Relaxed structures: Fm-3m Al(100) on I4/mmm Bi2O2Se(103)

12 cells of Al(100) on 3 of Bi2O2Se(103), with [051] along [3-3-1]; the film is strained by +3.6% and +0.1% in the plane and −1.8% along its normal. The learned potential PET-MAD placed the film on the substrate, for up to three pairs of terminations. DFT then relaxed up to 6 Å on each side of the interface, with the rest of the substrate held and the rest of the film rigid, and the same atoms of each slab alone.

The interface (Al72Bi48O48Se24), relaxed in r2SCAN+rVV10:
192
Lattice="-5.8267 -8.4443 0 5.8267 -8.4443 0 0 0 46.08" pbc="T T F"
O -1.971 -10.204 6.562
O 1.914 -10.204 6.562
O -0.029 -1.759 6.562
Bi -1.965 -12.443 7.092
Bi 1.919 -12.443 7.092
Bi -0.023 -3.998 7.092
Se -0.012 -14.897 7.356
Bi -3.964 -9.367 7.396
Bi -0.08 -9.367 7.396
Bi 3.804 -9.367 7.396
Se -1.955 -6.453 7.356
Se 1.93 -6.453 7.356
O -0.02 -11.511 7.901
O -1.963 -3.067 7.901
O 1.922 -3.067 7.901
O -1.952 -12.75 9.287
O 1.933 -12.75 9.287
O -0.009 -4.306 9.287
Bi -3.889 -6.596 9.69
Bi -0.004 -6.596 9.69
Bi 3.88 -6.596 9.69
Se -1.916 -9.255 9.92
Se 1.968 -9.255 9.92
Se 0.026 -0.81 9.92
Bi -0.011 -11.906 10.24
Bi -1.953 -3.462 10.24
Bi 1.931 -3.462 10.24
O -0.008 -14.091 10.708
O -1.95 -5.647 10.708
O 1.934 -5.647 10.708
O -3.885 -7.039 12.072
O 0 -7.039 12.072
O 3.885 -7.039 12.072
Bi -3.884 -9.292 12.607
Bi 0 -9.292 12.607
Bi 3.885 -9.292 12.607
Se -1.942 -11.931 12.775
Se 1.942 -11.931 12.775
Se 0 -3.487 12.775
Bi 0 -14.57 12.942
Bi -1.942 -6.126 12.942
Bi 1.942 -6.126 12.942
O 0 -16.823 13.477
O -1.942 -8.379 13.477
O 1.942 -8.379 13.477
O -3.884 -9.719 14.883
O 0 -9.719 14.883
O 3.885 -9.719 14.883
Bi 0 -11.972 15.419
Bi -1.942 -3.528 15.419
Bi 1.942 -3.528 15.419
Se -3.884 -6.167 15.586
Se 0 -6.167 15.586
Se 3.885 -6.167 15.586
Bi -1.942 -8.806 15.753
Bi 1.942 -8.806 15.753
Bi 0 -0.362 15.753
O -1.942 -11.059 16.289
O 1.942 -11.059 16.289
O 0 -2.615 16.289
O 0 -12.4 17.695
O -1.942 -3.955 17.695
O 1.942 -3.955 17.695
Bi 0 -14.653 18.23
Bi -1.942 -6.208 18.23
Bi 1.942 -6.208 18.23
Se -3.884 -8.848 18.398
Se 0 -8.848 18.398
Se 3.885 -8.848 18.398
Bi -1.942 -11.487 18.565
Bi 1.942 -11.487 18.565
Bi 0 -3.042 18.565
O -1.942 -13.74 19.101
O 1.942 -13.74 19.101
O 0 -5.295 19.101
O 0 -15.08 20.506
O -1.942 -6.636 20.506
O 1.942 -6.636 20.506
Bi -1.942 -8.889 21.042
Bi 1.942 -8.889 21.042
Bi 0 -0.444 21.042
Se 0 -11.528 21.209
Se -1.942 -3.084 21.209
Se 1.942 -3.084 21.209
Bi -3.885 -5.723 21.377
Bi 0 -5.723 21.377
Bi 3.885 -5.723 21.377
O -3.884 -7.976 21.912
O 0 -7.976 21.912
O 3.885 -7.976 21.912
O 1.937 -9.284 23.316
O -1.942 -9.233 23.328
O 0.008 -0.84 23.316
Bi -1.94 -11.474 23.76
Se -0.028 -14.192 24.028
Bi 2.016 -11.717 24.005
Se 1.973 -5.749 24.029
Bi -0.067 -3.273 24.006
Bi 3.886 -8.53 24.135
Bi -3.943 -8.384 24.133
Bi 0.06 -8.384 24.133
Se -1.941 -5.695 24.093
O 3.887 -10.68 24.681
O -3.863 -10.582 24.692
O -0.019 -10.581 24.691
O -1.939 -12 26.036
O 1.775 -12.172 26.196
O 0.173 -3.732 26.196
Bi 3.888 -5.766 26.315
Bi -3.909 -11.083 26.941
Bi 0.031 -11.078 26.941
Bi -4.071 -5.994 26.927
Bi 0.194 -6.004 26.93
Se 0.012 -16.844 27.049
Se 1.939 -8.402 27.049
Se -1.937 -8.263 27.394
Bi 3.896 -11.033 27.546
O -0.307 -13.397 27.722
O 2.26 -4.952 27.725
O -1.93 -4.792 28.437
Al -0.382 -13.524 29.519
Al 2.399 -8.001 29.536
Al 5.397 -8.001 29.536
Al 2.349 -5.081 29.52
Al -3.354 -7.965 29.628
Al -0.503 -7.964 29.628
Al -3.31 -5.119 29.618
Al -0.551 -5.119 29.622
Al -3.334 -10.733 29.935
Al -0.519 -10.733 29.937
Al 2.319 -10.749 29.876
Al -0.348 -2.306 29.874
Al 3.9 -6.53 31.431
Al 0.98 -14.978 31.552
Al -1.927 -12.245 31.647
Al 3.9 -9.301 31.619
Al -1.929 -6.508 31.582
Al 0.991 -6.533 31.553
Al 0.99 -12.221 31.662
Al -4.851 -9.297 31.68
Al -1.927 -9.288 31.715
Al 0.997 -9.296 31.681
Al 0.983 -3.775 31.661
Al -1.928 -3.707 31.692
Al 2.458 -7.909 33.55
Al 5.341 -7.909 33.549
Al -0.475 -13.602 33.554
Al -3.373 -10.763 33.581
Al -0.48 -10.763 33.581
Al 2.436 -10.734 33.591
Al -3.393 -7.895 33.574
Al -0.462 -7.895 33.575
Al 2.447 -5.158 33.554
Al -3.392 -5.134 33.583
Al -0.462 -5.134 33.582
Al -0.463 -2.289 33.591
Al 0.987 -14.974 35.568
Al -1.927 -12.159 35.568
Al 0.987 -12.159 35.568
Al -4.84 -9.345 35.568
Al -1.927 -9.345 35.568
Al 0.987 -9.345 35.568
Al 3.9 -9.345 35.568
Al -1.927 -6.53 35.568
Al 0.987 -6.53 35.568
Al 3.9 -6.53 35.568
Al -1.927 -3.715 35.568
Al 0.987 -3.715 35.568
Al -0.471 -13.57 37.55
Al -3.384 -10.755 37.55
Al -0.471 -10.755 37.55
Al 2.443 -10.755 37.55
Al -3.384 -7.94 37.55
Al -0.471 -7.94 37.55
Al 2.443 -7.94 37.55
Al 5.356 -7.94 37.55
Al -3.384 -5.125 37.55
Al -0.471 -5.125 37.55
Al 2.443 -5.125 37.55
Al -0.471 -2.31 37.55
Al 0.985 -14.978 39.551
Al -1.929 -12.163 39.551
Al 0.985 -12.163 39.551
Al -4.842 -9.348 39.551
Al -1.928 -9.348 39.551
Al 0.985 -9.348 39.551
Al 3.898 -9.348 39.551
Al -1.929 -6.534 39.551
Al 0.985 -6.534 39.551
Al 3.898 -6.534 39.551
Al -1.929 -3.719 39.551
Al 0.985 -3.719 39.551

The strained slab of Fm-3m Al(100) alone (Al72), relaxed in r2SCAN+rVV10:
72
Lattice="-5.8267 -8.4443 0 5.8267 -8.4443 0 0 0 23.04" pbc="T T F"
Al -0.466 -13.539 6.571
Al -3.379 -10.724 6.571
Al -0.466 -10.724 6.571
Al 2.448 -10.724 6.571
Al -3.379 -7.91 6.571
Al -0.466 -7.91 6.571
Al 2.448 -7.909 6.571
Al 5.361 -7.909 6.571
Al -3.379 -5.095 6.571
Al -0.466 -5.095 6.571
Al 2.448 -5.095 6.571
Al -0.466 -2.28 6.571
Al 0.991 -14.946 8.569
Al -1.922 -12.131 8.569
Al 0.991 -12.131 8.569
Al -4.835 -9.316 8.569
Al -1.922 -9.316 8.569
Al 0.991 -9.316 8.569
Al 3.905 -9.316 8.569
Al -1.922 -6.502 8.569
Al 0.991 -6.502 8.569
Al 3.905 -6.502 8.569
Al -1.922 -3.687 8.569
Al 0.991 -3.687 8.569
Al -0.465 -13.538 10.514
Al -3.378 -10.723 10.514
Al -0.465 -10.723 10.514
Al 2.448 -10.723 10.514
Al -3.378 -7.908 10.514
Al -0.465 -7.908 10.514
Al 2.448 -7.908 10.514
Al 5.362 -7.908 10.514
Al -3.378 -5.094 10.514
Al -0.465 -5.094 10.514
Al 2.448 -5.094 10.514
Al -0.465 -2.279 10.514
Al 0.992 -14.944 12.516
Al -1.922 -12.13 12.516
Al 0.992 -12.13 12.516
Al -4.835 -9.315 12.516
Al -1.922 -9.315 12.516
Al 0.992 -9.315 12.516
Al 3.905 -9.315 12.516
Al -1.922 -6.5 12.516
Al 0.992 -6.5 12.516
Al 3.905 -6.5 12.516
Al -1.922 -3.685 12.516
Al 0.992 -3.685 12.516
Al -0.466 -13.54 14.498
Al -3.379 -10.725 14.498
Al -0.466 -10.725 14.498
Al 2.448 -10.725 14.498
Al -3.379 -7.91 14.498
Al -0.466 -7.91 14.498
Al 2.448 -7.91 14.498
Al 5.361 -7.91 14.498
Al -3.379 -5.096 14.498
Al -0.466 -5.095 14.498
Al 2.448 -5.095 14.498
Al -0.466 -2.281 14.498
Al 0.99 -14.948 16.5
Al -1.923 -12.133 16.5
Al 0.99 -12.133 16.5
Al -4.837 -9.319 16.5
Al -1.923 -9.319 16.5
Al 0.99 -9.319 16.5
Al 3.903 -9.319 16.5
Al -1.923 -6.504 16.5
Al 0.99 -6.504 16.5
Al 3.903 -6.504 16.5
Al -1.923 -3.689 16.5
Al 0.99 -3.689 16.5
